Relaxed surfaces of La5Ir2 (C2/c)

Miller indices refer to the conventional cell with roughly a = 17.1 Å, b = 6.8 Å, c = 7.4 Å, beta = 95.3°. A slab's termination, or an adsorbate's site, needn't be the most stable one. Unless it was free, the lattice is the bulk crystal's, which may come from another functional.

A (100) slab (4 Ir and 10 La atoms), relaxed in RPBE:
14
Lattice="6.8458 0 0 0 7.5064 0 0 0 23.0356" pbc="T T F"
La 6.37 3.429 7.918
La 0.476 7.182 7.918
Ir 5.56 1.374 9.632
Ir 1.286 5.128 9.632
La 2.778 2.655 9.812
La 4.068 6.408 9.812
La 6.35 3.708 11.518
La 0.496 7.461 11.518
La 4.068 1.007 13.223
La 2.778 4.76 13.223
Ir 1.286 2.288 13.404
Ir 5.56 6.041 13.404
La 0.476 0.233 15.118
La 6.37 3.987 15.118

A (100) slab with O added as an adsorbate (4 Ir, 10 La and 1 O atoms), relaxed in RPBE with the first 8 atoms held:
15
Lattice="6.8458 0 0 0 7.5064 0 0 0 23.0356" pbc="T T F"
La 6.37 3.429 6.668
La 0.475 7.182 6.668
Ir 5.56 1.374 8.382
Ir 1.286 5.128 8.382
La 2.778 2.655 8.562
La 4.068 6.408 8.562
La 6.35 3.708 10.268
La 0.496 7.461 10.268
La 2.775 4.705 11.899
Ir 1.412 2.232 12.03
Ir 5.54 5.957 12.052
La 4.075 0.98 12.247
La 0.294 0.17 13.929
La 6.334 3.695 13.881
O 5.437 1.621 14.135
